Relaxed structures: amorphous SiO2/HfO2 with an oxide layer of 75% Ti and 25% Sc

Each slab has the added oxide between SiO2 below and HfO2 above. Learned potentials melted, quenched and relaxed it. DFT then relaxed only its middle, for up to 12 steps.

A slab (Hf24O111Sc2Si24Ti6), relaxed in r2SCAN:
167
Lattice="10.5 0 0 0 10.5 0 0 0 29" pbc="T T F"
O 3.967 4.629 5.223
O 3.258 1.998 5.459
O 1.226 3.705 5.515
O 4.621 7.228 5.556
Si 2.859 3.557 5.818
O 6.643 5.344 5.886
Si 5.016 5.669 5.971
O 6.356 9.007 6.221
O 9.648 1.973 6.287
O 9.304 4.615 6.267
O 8.404 7.239 6.324
O 3.869 9.921 6.275
O 8.76 9.915 6.448
Si 10.417 3.417 6.497
Si 4.815 8.59 6.49
Si 3.644 0.997 6.705
Si 8.084 5.656 6.651
Si 7.81 8.662 6.853
Si 8.967 0.831 7.236
O 5.014 1.647 7.294
O 2.965 3.715 7.43
O 4.716 5.544 7.548
O 2.458 1.23 7.848
O 7.546 1.38 7.794
O 0.539 3.223 8.016
O 4.599 8.04 8.02
O 2.336 6.853 8.204
O 8.011 5.58 8.28
Si 6.07 1.26 8.441
Si 2.073 2.758 8.382
Si 3.93 6.607 8.446
O 9.85 0.458 8.53
O 7.625 8.585 8.486
O 5.637 10.237 8.81
O 10.43 6.488 9.004
O 0.984 8.976 9.095
Si 1.229 7.384 9.273
Si 9.075 5.755 9.497
Si 6.713 9.314 9.573
O 5.929 2.319 9.665
Si 0.096 10.156 9.768
O 2.36 2.864 9.954
O 4.136 6.309 10.011
O 9.274 4.341 10.305
O 1.031 0.726 10.498
O 6.049 8.218 10.495
O 7.438 10.412 10.535
O 8.492 6.55 10.828
O 1.743 7.053 10.797
O 9.827 9.379 11.009
Si 1.889 1.886 11.188
Si 5.956 2.9 11.152
Si 3.265 6.856 11.288
O 6.787 4.298 11.412
O 4.584 3.467 11.78
O 3.821 8.307 11.815
Ti 8.563 5.061 11.867
Si 5.429 8.39 11.966
Si 7.135 0.289 12.089
O 3.056 1.359 12.146
O 6.586 1.801 12.178
O 0.921 2.759 12.162
O 3.645 5.788 12.418
Si 9.531 9.392 12.631
O 5.984 9.758 12.639
Ti 5.363 5.138 12.656
O 5.963 7.063 12.72
O 8.521 0.163 12.883
O 10.016 4.797 12.973
O 8.692 8.091 13.195
Si 0.546 3.659 13.434
O 0.408 9.672 13.454
Sc 3.596 2.648 13.555
O 7.436 5.377 13.611
O 2.018 4.276 13.96
O 5.056 4.204 14.126
Ti 7.421 7.114 14.174
O 10.413 2.715 14.603
Ti 1.558 10.341 14.737
O 2.33 1.468 14.93
O 4.855 1.879 14.969
O 3.136 6.712 15.013
Si 2.19 5.428 15.209
O 6.012 7.686 15.181
O 7.701 1.726 15.259
O 3.141 9.603 15.269
Hf 6.326 3.3 15.519
O 0.636 5.748 15.551
O 8.58 6.891 15.904
O 8.35 9.562 15.93
Ti 9.274 2.346 15.996
O 8.382 3.943 16.129
Hf 4.259 8.022 16.064
O 6.082 5.048 16.348
Hf 3.812 0.907 16.381
O 2.784 4.55 16.419
O 0.804 10.205 16.394
Sc 7.073 0.362 16.734
O 5.225 9.968 16.654
Hf 9.719 5.304 16.84
Si 8.555 8.272 16.806
O 5.942 2.217 17.243
O 8.94 1.288 17.549
O 10.484 3.329 17.514
O 2.374 7.995 17.512
O 2.932 2.284 17.757
O 4.738 7.079 17.831
O 7.185 8.14 17.756
O 9.898 8.296 17.788
Hf 6.439 5.925 17.957
Ti 1.271 9.424 17.971
Hf 1.995 4.137 18.154
O 3.023 10.299 18.256
O 0.54 5.681 18.43
O 8.511 5.934 18.419
O 6.761 0.343 18.917
Hf 9.964 1.995 19.141
O 6.138 4.423 19.073
O 0.753 0.385 19.192
Hf 6.339 2.466 19.233
O 3.129 5.295 19.218
Hf 3.146 7.209 19.258
Hf 6.515 9.027 19.432
Hf 2.731 1.325 19.508
Hf 9.904 7.051 19.468
O 1.296 2.88 19.833
O 1.215 8.078 19.83
O 8.283 2.764 19.909
O 4.513 2.335 19.95
O 8.279 8.279 20.031
O 4.683 8.398 19.996
O 2.945 1.618 21.594
O 6.442 1.62 21.592
O 9.94 1.617 21.589
O 2.945 6.868 21.592
O 6.438 6.869 21.594
O 9.943 6.867 21.59
O 2.946 4.145 21.785
O 6.439 4.146 21.786
O 9.944 4.143 21.785
O 2.946 9.394 21.785
O 6.441 9.396 21.784
O 9.943 9.395 21.785
Hf 1.195 3.029 22.072
Hf 4.692 3.028 22.076
Hf 8.192 3.029 22.074
Hf 1.193 8.28 22.071
Hf 4.693 8.278 22.075
Hf 8.192 8.28 22.074
Hf 2.946 0.364 23.177
Hf 6.444 0.365 23.176
Hf 9.944 0.367 23.174
Hf 2.945 5.614 23.176
Hf 6.442 5.614 23.178
Hf 9.944 5.615 23.173
O 1.189 1.66 23.546
O 8.195 1.659 23.549
O 1.19 6.909 23.543
O 8.195 6.906 23.544
O 4.697 1.659 23.552
O 1.196 4.467 23.6
O 4.691 4.464 23.607
O 8.193 4.465 23.6
O 4.693 6.907 23.55
O 1.196 9.719 23.598
O 4.694 9.716 23.603
O 8.192 9.717 23.6

A slab (Hf24O111Sc2Si24Ti6), relaxed in r2SCAN:
167
Lattice="10.5 0 0 0 10.5 0 0 0 29" pbc="T T F"
O 2.502 4.258 5.109
O 5.231 5.897 5.331
O 10.445 3.09 5.527
Si 3.899 4.96 5.758
O 7.493 2.953 5.953
O 7.966 6.501 5.988
Si 1.437 3.488 6.122
O 4.702 3.563 6.086
Si 9.06 3.06 6.468
Si 6.396 6.218 6.475
O 0.376 6.528 6.501
O 3.147 6.063 6.731
O 2.119 2.193 6.786
Si 6.14 3.351 6.835
Si 9.309 6.097 6.871
O 9.16 4.525 7.112
O 5.918 7.503 7.331
O 6.425 4.864 7.412
Si 1.668 5.991 7.421
O 9.197 1.808 7.501
O 1.319 4.409 7.482
O 5.834 2.175 7.905
O 5.696 10.062 8.069
O 3.481 0.656 8.151
Si 2.323 1.757 8.338
O 9.209 6.753 8.319
Si 6.169 8.598 8.49
Si 5.029 0.92 8.569
O 7.749 8.847 8.682
O 0.892 1.212 8.86
O 1.892 6.64 8.901
Si 9.854 1.72 8.983
O 0.279 8.655 9.076
Si 9.161 8.143 9.164
O 2.861 2.83 9.426
O 9.683 3.17 9.688
Si 1.527 7.902 9.841
O 9.081 0.583 9.861
O 5.519 8.075 9.864
O 2.982 8.597 10.118
O 4.92 1.401 10.169
Si 3.658 2.292 10.748
O 9.007 8.28 10.762
Si 4.27 7.916 10.861
Si 9.989 3.667 11.19
O 0.221 5.101 11.182
O 4.061 6.322 11.213
O 1.182 7.438 11.363
Ti 9.294 10.062 11.373
O 6.152 4.629 11.55
O 2.743 1.294 11.64
O 3.869 3.627 11.644
O 0.562 10.33 11.614
O 0.458 2.558 11.824
O 8.611 3.939 12.005
Si 4.631 5.011 11.968
Si 1.223 1.197 12.194
O 4.644 8.679 12.233
Si 0.641 6.234 12.251
Si 7.435 4.91 12.469
O 7.572 6.515 12.453
O 8.747 0.891 12.571
O 8.331 9.015 13.021
O 9.95 6.757 13.248
O 1.566 5.602 13.437
Si 8.472 7.448 13.437
O 5.801 0.151 13.644
O 4.683 5.303 13.589
Si 4.828 9.285 13.706
O 1.155 1.047 13.81
Ti 7.804 0.192 13.907
O 7.16 4.573 14.09
O 10.243 3.778 14.348
O 3.366 9.643 14.305
O 3.641 1.793 14.535
O 7.352 2.006 14.598
Si 5.695 4.893 14.795
O 5.601 8.369 14.75
Ti 5.542 1.643 14.938
Ti 2.348 0.463 14.988
Ti 0.543 5.359 14.969
O 8.116 7.268 14.987
Ti 8.828 3.32 15.361
O 5.187 3.502 15.449
O 8.382 10.119 15.503
O 0.615 7.115 15.7
Sc 3.2 3.139 16.007
O 1.893 4.709 16.105
O 5.744 5.876 16.059
O 1.135 9.854 16.11
O 9.233 4.907 16.312
Hf 6.705 7.806 16.283
O 9.278 2 16.421
O 5.499 0.868 16.463
O 2.414 1.427 16.71
Si 0.71 8.364 16.654
Hf 8.915 0.178 17.378
O 9.882 8.719 17.581
O 5.114 7.701 17.701
O 7.281 9.247 17.759
O 3.761 3.848 17.86
O 7.45 6.603 17.896
O 1.787 8.295 17.889
O 0.303 3.742 18.118
O 7.112 4.162 18.132
Hf 1.966 10.475 18.149
Hf 1.911 5.087 18.18
Sc 5.773 0.066 18.329
Hf 9.014 5.195 18.344
Hf 5.462 5.616 18.305
O 3.847 9.945 18.317
O 0.384 6.274 18.516
O 0.021 0.766 18.588
O 7.671 1.203 18.574
O 3.398 6.227 18.872
Hf 3.965 8.149 19.372
O 2.233 1.526 19.508
O 5.339 1.63 19.502
Hf 7.333 7.954 19.544
Hf 0.083 8.051 19.549
Hf 0.386 2.508 19.584
Hf 3.78 2.81 19.629
Hf 7.066 2.805 19.562
O 8.999 3.704 19.942
O 5.71 6.741 19.928
O 8.95 6.682 19.863
O 1.995 4.033 20.013
O 5.405 4.122 20.026
O 5.658 9.303 20.022
O 9 9.255 20.035
O 1.901 9.19 20.055
O 0.255 2.853 21.682
O 3.752 2.853 21.682
O 7.255 2.856 21.681
O 0.256 8.104 21.684
O 3.754 8.104 21.685
O 7.258 8.104 21.684
O 0.259 0.129 21.878
O 3.758 0.129 21.878
O 7.259 0.13 21.875
O 0.261 5.38 21.879
O 3.759 5.38 21.878
O 7.26 5.382 21.876
Hf 2.009 4.265 22.168
Hf 5.51 4.266 22.166
Hf 9.009 4.267 22.166
Hf 2.008 9.515 22.17
Hf 5.508 9.517 22.167
Hf 9.008 9.517 22.168
Hf 0.259 1.602 23.266
Hf 3.76 1.602 23.267
Hf 7.26 1.603 23.265
Hf 3.761 6.85 23.268
Hf 0.261 6.851 23.268
Hf 7.261 6.851 23.268
O 2.005 2.895 23.641
O 5.506 2.896 23.637
O 9.006 2.896 23.637
O 2.006 8.145 23.643
O 5.507 8.146 23.64
O 9.009 8.146 23.642
O 2.01 0.454 23.692
O 5.511 0.455 23.691
O 9.009 0.454 23.692
O 2.012 5.703 23.693
O 5.512 5.705 23.692
O 9.01 5.705 23.692

A slab (Hf24O111Sc2Si24Ti6), relaxed in r2SCAN:
167
Lattice="10.5 0 0 0 10.5 0 0 0 29" pbc="T T F"
O 4.016 4.548 5.457
O 9.2 5.596 5.529
O 5.059 8.904 5.537
O 1.372 5.433 5.576
O 3.246 7.139 5.636
O 6.581 5.103 5.663
O 7.426 7.683 5.702
O 5.934 2.507 5.82
O 7.062 10.428 5.775
O 8.515 2.015 5.924
O 2.529 9.743 5.915
Si 2.9 5.617 6.044
O 0.161 3.307 6.096
Si 5.436 4.038 6.128
Si 7.759 6.128 6.111
O 0.315 0.647 6.226
Si 0.003 4.905 6.25
Si 3.629 8.592 6.208
Si 6.535 8.962 6.203
Si 7.073 1.446 6.354
Si 9.963 1.967 6.626
Si 1.467 10.311 6.999
O 5.168 4.098 7.743
O 2.956 5.472 7.669
O 7.894 6.068 7.722
O 0.84 8.974 7.718
O 10.377 5.223 7.848
O 3.792 8.636 7.844
O 6.391 8.9 7.842
O 7.075 1.338 7.973
O 2.117 0.875 8.073
O 9.82 1.981 8.246
O 5.305 6.587 8.203
Si 4.356 5.309 8.467
O 4.625 1.343 8.552
Si 5.158 8.145 8.585
Si 9.157 5.873 8.701
O 9.594 7.446 9.093
Si 10.365 8.877 9.09
Si 3.214 1.043 9.205
Si 6.081 1.408 9.305
O 9.402 10.216 9.347
Si 9.501 1.347 9.662
O 9.048 4.939 10.012
O 4.351 4.961 10.038
O 3.25 10.133 9.987
O 5.193 8.194 10.171
O 2.732 2.161 10.269
O 8.34 2.346 10.327
O 5.685 2.628 10.271
O 6.507 0.228 10.387
O 0.852 8.932 10.383
O 0.195 1.619 10.686
Si 8.3 3.877 11.002
Si 5.33 4.02 10.99
Si 2.159 9.581 11.039
O 6.853 4.586 11.148
Si 1.609 1.825 11.394
Si 4.565 8.222 11.631
O 2.945 8.365 11.738
O 1.88 0.336 12.036
Si 6.548 10.333 11.984
O 1.571 3.084 12.382
O 4.607 3.979 12.401
O 5.113 9.576 12.366
O 8.946 3.795 12.497
O 7.715 9.322 12.507
O 4.902 7.031 12.607
O 6.503 1.117 12.978
Sc 4.012 5.496 13.47
Si 1.681 3.233 13.991
Si 9.23 3.514 14.07
O 2.514 7.139 14.056
O 9.808 7.053 14.214
Hf 8.271 8.537 14.299
O 2.145 1.81 14.513
O 9.109 1.972 14.509
O 0.273 3.918 14.466
O 2.702 4.365 14.519
Sc 4.093 8.581 14.477
Ti 1.057 8.062 14.588
O 6.249 7.924 14.684
O 10.051 9.534 14.687
Ti 6.271 0.908 14.781
O 2.257 9.535 14.866
O 8.44 4.511 15.13
O 4.644 0.087 15.194
O 4.818 5.595 15.312
O 7.629 10.268 15.359
O 6.466 2.467 15.562
Hf 9.543 0.583 15.935
Hf 2.757 0.671 16.004
Hf 9.625 6.123 16.117
Ti 5.924 6.946 16.187
O 0.818 7.337 16.248
O 8.164 7.436 16.213
Ti 3.391 4.634 16.345
O 4.265 7.898 16.357
O 3.756 2.831 16.529
O 0.85 1.355 16.659
Hf 7.538 3.471 16.888
O 1.724 4.653 17.161
O 6.774 5.421 17.258
O 8.794 1.916 17.358
O 9.456 4.461 17.537
O 2.41 9.579 17.466
O 9.638 9.652 17.582
O 6.25 8.265 17.693
O 4.345 0.737 17.94
O 4.152 5.346 17.925
Hf 0.463 2.907 17.971
Hf 0.992 8.319 18.134
Hf 4.386 9.208 18.077
O 5.981 3.164 18.203
O 9.702 6.998 18.215
Ti 4.194 2.492 18.331
Ti 7.947 8.063 18.369
O 2.424 2.825 18.72
O 1.971 6.882 18.958
Hf 5.989 5.016 19.214
Hf 2.483 5.025 19.274
Hf 9.574 0.098 19.431
O 0.026 1.769 19.443
Hf 9.245 5.404 19.448
O 7.503 6.635 19.463
O 7.755 4.087 19.74
O 0.544 4.384 19.685
O 7.905 9.337 19.65
O 4.182 8.732 19.825
O 0.48 9.272 19.817
O 4.278 3.989 19.89
O 2.418 5.223 21.482
O 5.92 5.224 21.481
O 9.419 5.223 21.48
O 2.417 10.475 21.494
O 5.92 10.474 21.491
O 9.417 10.475 21.496
O 2.419 2.694 21.681
O 5.916 2.695 21.682
O 9.417 2.696 21.682
O 2.418 7.949 21.686
O 5.917 7.948 21.685
O 9.418 7.948 21.686
Hf 0.668 3.809 21.963
Hf 4.168 3.808 21.965
Hf 7.667 3.81 21.963
Hf 0.668 9.062 21.978
Hf 4.169 9.061 21.976
Hf 7.668 9.062 21.977
Hf 2.418 1.226 23.076
Hf 5.917 1.223 23.075
Hf 9.416 1.227 23.077
Hf 2.418 6.47 23.068
Hf 5.917 6.471 23.068
Hf 9.417 6.469 23.068
O 0.667 5.175 23.438
O 4.169 5.174 23.438
O 7.67 5.176 23.438
O 4.172 10.427 23.45
O 0.668 2.371 23.492
O 4.166 2.369 23.496
O 7.666 2.371 23.494
O 0.668 7.615 23.497
O 4.166 7.615 23.498
O 7.666 7.615 23.496
O 0.669 10.429 23.453
O 7.666 10.428 23.452

A slab (Hf24O111Sc2Si24Ti6), relaxed in r2SCAN:
167
Lattice="10.5 0 0 0 10.5 0 0 0 29" pbc="T T F"
O 6.726 3.791 5.217
O 4.233 2.712 5.287
O 1.91 1.123 5.676
O 9.252 4.657 5.713
Si 5.255 3.833 5.902
O 4.84 5.424 5.88
O 0.233 6.815 6.03
O 0.331 9.541 6.052
Si 3.357 1.663 6.203
Si 7.985 3.82 6.245
O 4.16 0.255 6.431
O 8.543 8.26 6.505
O 8.288 2.269 6.563
Si 10.364 5.351 6.668
Si 10.164 8.204 6.665
Si 1.011 0.326 6.778
O 1.026 4.237 6.811
O 6.202 9.382 6.904
O 4.175 7.852 7.037
Si 4.406 6.244 7.246
Si 4.647 9.438 7.284
O 10.489 1.35 7.483
O 2.946 2.609 7.484
O 5.408 3.419 7.498
O 7.623 4.59 7.635
O 3.037 5.492 7.637
Si 7.622 9.087 7.558
Si 8.918 1.454 7.801
Si 2.288 4.052 7.812
O 8.337 10.475 7.895
O 1.908 10.267 8.002
O 9.9 5.67 8.2
O 10.433 8.205 8.279
Si 6.268 4.406 8.488
O 5.475 5.844 8.455
O 4.267 9.809 8.825
O 7.386 8.302 8.943
O 8.599 2.178 9.199
Si 10.288 6.881 9.206
Si 2.887 0.044 9.266
O 2.107 4.174 9.431
O 3.236 1.571 9.788
O 6.437 3.378 9.786
O 1.265 6.655 9.818
O 6.735 0.402 10.105
Si 7.31 1.99 10.19
Si 6.852 9.21 10.321
Si 2.208 5.494 10.406
O 9.269 6.843 10.453
O 3.646 6.255 10.643
O 2.173 10.223 10.735
O 5.425 8.509 10.771
Si 2.497 1.286 11.231
O 1.208 2.217 11.518
Si 4.443 7.41 11.515
O 7.984 9.001 11.478
O 7.826 2.195 11.705
O 1.626 4.888 11.8
Ti 9.264 7.775 11.989
O 0.504 8.169 12.265
Si 0.935 3.556 12.423
O 5.517 6.637 12.442
O 3.29 8.172 12.383
O 3.557 1.472 12.456
O 9.834 3.783 12.528
O 7.176 4.572 12.516
Si 8.26 3.367 12.741
Si 5.898 5.291 13.231
Si 1.861 8.311 13.18
O 4.548 4.379 13.289
O 8.791 6.789 13.446
Ti 3.82 2.765 13.73
O 1.788 3.26 13.805
O 1.713 9.783 13.86
O 5.403 2.125 14.345
O 8.14 2.885 14.267
O 1.846 7.115 14.316
O 6.432 10.075 14.624
O 6.392 5.737 14.726
Sc 4.609 0.196 14.959
Ti 8.028 6.51 15.049
O 3.117 1.8 15.351
Hf 7.011 2.152 15.676
Ti 1.551 2.889 15.805
O 3.414 9.349 15.779
Hf 1.449 10.13 15.81
O 0.443 1.478 15.871
O 1.157 4.723 15.921
O 8.366 8.162 15.916
Ti 1.335 6.546 15.985
O 8.892 5.39 16.091
O 8.266 0.734 16.246
O 0.491 8.404 16.204
Ti 7.105 9.519 16.186
O 5.549 1.002 16.73
O 5.84 8.507 16.857
O 2.572 6.824 17.251
O 7.623 3.134 17.365
Sc 3.967 8.411 17.526
O 2.383 0.117 17.576
O 2.309 2.828 17.555
O 0.143 6.484 17.752
Hf 9.558 8.344 17.751
Hf 9.244 1.335 17.943
O 10.461 10.21 17.875
O 10.209 3.139 17.959
O 4.839 3.464 17.973
Hf 9.231 4.947 18.041
O 4.97 6.232 18.032
Hf 3.901 1.446 18.053
O 7.92 9.611 18.167
O 8.218 6.895 18.383
Si 4.293 4.87 18.612
O 4.568 10.073 18.586
Hf 6.646 3.076 19.239
O 2.78 4.917 19.196
O 7.807 1.414 19.345
Hf 1.306 3.076 19.317
Hf 6.566 6.544 19.349
Hf 1.532 6.701 19.254
O 2.597 8.402 19.303
Hf 1.493 10.186 19.341
Hf 6.383 10.204 19.342
O 7.794 4.727 19.461
O 2.627 1.46 19.703
O 0.069 8.317 19.689
O 0.09 1.386 19.777
O 5.329 1.547 19.775
O 0.194 4.911 19.771
O 5.329 4.809 19.914
O 5.809 8.306 19.871
O 1.321 3.132 21.468
O 6.57 3.135 21.468
O 1.318 6.622 21.47
O 6.569 6.625 21.47
O 1.316 10.123 21.466
O 6.566 10.128 21.464
O 4.043 3.125 21.668
O 9.291 3.126 21.662
O 4.04 6.623 21.669
O 9.291 6.625 21.666
O 4.038 10.121 21.662
O 9.29 10.126 21.656
Hf 5.152 1.373 21.95
Hf 10.404 1.376 21.948
Hf 10.403 8.375 21.949
Hf 5.157 4.875 21.956
Hf 10.407 4.875 21.952
Hf 5.152 8.373 21.952
Hf 7.817 10.125 23.048
Hf 2.568 3.122 23.055
Hf 7.819 3.124 23.052
Hf 2.567 6.62 23.057
Hf 7.818 6.625 23.055
Hf 2.566 10.119 23.053
O 1.27 1.376 23.422
O 6.521 1.378 23.421
O 1.274 4.875 23.43
O 6.524 4.878 23.431
O 1.27 8.372 23.425
O 6.522 8.379 23.423
O 3.711 1.367 23.475
O 8.963 1.373 23.473
O 3.716 4.87 23.482
O 8.966 4.873 23.475
O 3.711 8.372 23.48
O 8.963 8.378 23.474

A slab (Hf24O111Sc2Si24Ti6), relaxed in r2SCAN:
167
Lattice="10.5 0 0 0 10.5 0 0 0 29" pbc="T T F"
O 2.177 1.953 5.042
O 4.917 3.121 5.304
O 10.025 1.533 5.46
O 7.594 2.522 5.556
O 1.139 9.95 5.561
O 7.888 10.375 5.689
Si 1.027 1.058 5.82
Si 3.613 2.255 5.814
O 4.228 0.771 5.988
Si 8.544 1.323 6.104
Si 6.32 3.353 6.141
O 6.665 4.953 6.148
O 7.317 7.693 6.086
O 0.892 7.412 6.3
O 9.104 5.886 6.421
O 3.289 8.769 6.439
O 0.946 4.78 6.642
Si 1.653 8.799 6.609
Si 7.544 6.204 6.728
Si 7.343 9.203 6.689
Si 0.102 6.146 6.95
Si 4.272 9.977 6.958
O 3.107 3.1 7.115
O 5.803 9.532 7.08
O 1.308 1.248 7.425
O 6.145 2.661 7.619
Si 2.081 4.221 7.65
O 8.712 1.345 7.749
O 3.034 5.487 8.005
O 8.376 9.32 7.969
O 1.35 9.315 8.15
O 3.615 0.023 8.343
O 7.179 6.339 8.307
Si 2.012 0.276 8.537
O 10.498 6.438 8.53
Si 8.544 0.18 8.873
O 1.341 3.674 8.997
Si 5.846 3.207 9.127
O 5.039 4.572 9.086
Si 3.807 5.548 9.422
O 7.189 0.498 9.693
Si 7.222 6.894 9.812
O 5.062 2.013 9.887
O 4.179 7.035 9.867
O 9.786 10.455 9.918
O 6.449 8.298 9.959
O 2.036 0.544 10.132
Si 10.277 6.682 10.105
O 7.08 3.563 10.154
O 8.713 6.83 10.346
Si 5.906 0.821 10.59
Si 1.441 4.183 10.551
O 2.903 4.913 10.6
O 4.728 10.142 10.615
O 0.364 5.377 10.834
O 0.322 8.093 10.759
O 6.45 6.013 10.948
Ti 5.007 8.154 11.104
Si 10.037 9.477 11.23
Si 3.158 10.475 11.168
Si 6.706 4.476 11.473
O 2.962 8.877 11.451
O 1.304 2.992 11.609
O 8.544 9.264 11.767
O 6.234 1.073 12.125
O 5.241 4.179 12.142
O 3.293 0.948 12.417
O 0.457 10.019 12.48
O 7.818 4.355 12.607
O 6.069 8.68 12.555
O 4.058 6.955 12.784
Ti 2.404 7.738 12.877
Si 7.63 8.853 13.038
O 2.669 4.489 13.247
Hf 2.242 2.447 13.297
O 1.195 6.469 13.339
Ti 4.363 5.164 13.422
O 8.221 7.566 13.732
Ti 6.032 0.569 13.893
O 2.251 9.019 14.123
Si 0.848 9.948 14.119
O 7.552 10.139 14.068
O 1.273 0.991 14.517
Hf 7.394 4.086 14.531
Si 1.55 5.267 14.487
O 6.147 2.233 14.575
O 5.505 4.91 14.736
O 1.08 3.649 14.766
O 3.492 2.622 14.967
O 10.306 9.137 15.007
O 8.84 2.8 15.133
O 4.889 10.132 15.103
O 2.932 5.79 15.28
Sc 9.367 7.326 15.267
O 8.012 5.684 15.537
O 0.314 5.866 15.554
Hf 1.751 2.382 16.286
Hf 5.138 2.453 16.422
Ti 4.309 9.023 16.431
O 6.939 3.592 16.695
O 7.079 1.157 16.829
Ti 8.533 2.449 16.819
O 10.473 1.581 16.944
O 3.423 1.473 17.041
Hf 3.442 5.605 17.231
O 4.79 7.249 17.191
O 2.805 9.443 17.241
O 1.761 4.135 17.396
O 4.591 4.084 17.383
Sc 7.523 5.34 17.436
O 9.067 6.989 17.459
Hf 0.196 5.436 17.554
O 1.771 6.825 17.62
O 9.161 4.158 17.71
O 5.316 9.679 17.87
O 8.785 9.737 18.163
Hf 7.042 0.27 18.633
Hf 10.36 0.483 18.633
Hf 3.603 0.381 18.702
O 5.304 1.629 18.798
O 8.69 1.713 18.841
O 1.758 1.321 18.964
Hf 5.321 7.732 19.219
Hf 8.916 7.944 19.211
O 6.933 6.214 19.282
Hf 1.935 7.795 19.313
O 0.31 8.976 19.324
O 3.611 6.204 19.386
O 0.039 6.256 19.478
O 7.008 8.802 19.563
O 3.597 8.895 19.658
O 0.062 3.54 20.331
O 3.527 3.544 20.349
O 7.044 3.569 20.333
O 7.031 1.004 20.6
O 10.397 1.028 20.616
O 3.599 1.065 20.636
Hf 1.805 2.544 20.773
Hf 5.295 2.564 20.76
Hf 8.782 2.58 20.805
O 1.777 6.992 21.182
O 5.279 6.991 21.177
O 8.791 6.988 21.181
Hf 0.049 5.454 21.381
Hf 3.549 5.458 21.379
Hf 7.054 5.455 21.379
O 5.288 9.564 21.847
O 1.798 4.469 21.878
O 5.299 4.471 21.876
O 8.798 4.465 21.887
O 1.782 9.562 21.859
O 8.782 9.558 21.862
Hf 0.028 0.161 22.406
Hf 3.529 0.163 22.396
Hf 7.03 0.163 22.408
O 1.788 1.499 22.561
O 5.286 1.499 22.564
O 8.789 1.495 22.579
Hf 1.785 7.894 22.988
Hf 5.286 7.899 22.983
Hf 8.788 7.891 22.989
O 0.039 6.64 23.126
O 3.538 6.644 23.12
O 7.039 6.646 23.117
O 0.034 9.081 23.708
O 3.541 9.085 23.699
O 7.028 9.084 23.708
